Relaxed crystal structures

BaCa(CO3)2 (P321), relaxed in r2SCAN+rVV10:
{"group": "P321", "cell": {"a": 8.66, "c": 6.055}, "sites": [["Ba", "3e", 0.3119, 0, 0], ["Ca", "3f", 0.6381, 0, 0.5], ["C", "2c", 0, 0, 0.2658], ["C", "2d", "1/3", "2/3", 0.18], ["C", "2d", "1/3", "2/3", 0.6423], ["O", "6g", 0.005, 0.8542, 0.2593], ["O", "6g", 0.1786, 0.654, 0.1776], ["O", "6g", 0.1901, 0.513, 0.6384]]}

KTlCO3 (C2/m), relaxed in r2SCAN+rVV10:
{"group": "C2/m", "cell": {"a": 13.221, "b": 5.14, "c": 7.902, "beta": 128.79}, "sites": [["K", "4i", 0.5895, 0, 0.779], ["Tl", "4i", 0.8352, 0, 0.7561], ["C", "4i", 0.1534, 0, 0.6102], ["O", "4i", 0.1952, 0, 0.8049], ["O", "8j", 0.133, 0.217, 0.5078]]}

CsPr(CO3)2 (P-1), relaxed in r2SCAN+rVV10:
{"group": "P-1", "cell": {"a": 8.522, "b": 8.789, "c": 8.95, "alpha": 98.26, "beta": 96.03, "gamma": 115.48}, "sites": [["Cs", "2i", 0.2394, 0.1876, 0.0285], ["Cs", "2i", 0.2396, 0.0285, 0.5372], ["Pr", "2i", 0.246, 0.7146, 0.0378], ["Pr", "2i", 0.2614, 0.5212, 0.5479], ["C", "2i", 0.0029, 0.7291, 0.7119], ["C", "2i", 0.0213, 0.2838, 0.7889], ["C", "2i", 0.4177, 0.5994, 0.2651], ["C", "2i", 0.4534, 0.8607, 0.7548], ["O", "2i", 0.0466, 0.6325, 0.6182], ["O", "2i", 0.062, 0.4187, 0.8967], ["O", "2i", 0.0929, 0.8043, 0.8474], ["O", "2i", 0.1103, 0.8567, 0.2019], ["O", "2i", 0.1099, 0.2914, 0.6825], ["O", "2i", 0.1341, 0.2538, 0.3378], ["O", "2i", 0.278, 0.6173, 0.2889], ["O", "2i", 0.3968, 0.724, 0.8156], ["O", "2i", 0.4475, 0.8355, 0.6095], ["O", "2i", 0.4682, 0.6183, 0.1372], ["O", "2i", 0.4896, 0.9897, 0.1619], ["O", "2i", 0.4981, 0.5631, 0.3742]]}

CsPr(CO3)2 (C2/c), relaxed in r2SCAN+rVV10:
{"group": "C2/c", "cell": {"a": 9.206, "b": 9.594, "c": 7.369, "beta": 111.17}, "sites": [["Cs", "4e", 0, 0.6061, 0.25], ["Pr", "4e", 0, 0.102, 0.25], ["C", "8f", 0.2232, 0.8798, 0.2497], ["O", "8f", 0.0881, 0.8828, 0.1073], ["O", "8f", 0.2487, 0.9753, 0.3793], ["O", "8f", 0.3233, 0.7861, 0.26]]}

LaAg(CO3)2 (Pmc21), relaxed in r2SCAN+rVV10:
{"group": "Pmc2_1", "cell": {"a": 5.062, "b": 8.302, "c": 5.891}, "sites": [["La", "2a", 0, 0.1802, 0.757], ["Ag", "2b", 0.5, 0.352, 0.2349], ["C", "2a", 0, 0.5102, 0.9031], ["C", "2b", 0.5, 0.9774, 0.0804], ["O", "2a", 0, 0.6647, 0.909], ["O", "4c", 0.218, 0.4301, 0.8944], ["O", "2b", 0.5, 0.8261, 0.1237], ["O", "4c", 0.2775, 0.0521, 0.0647]]}
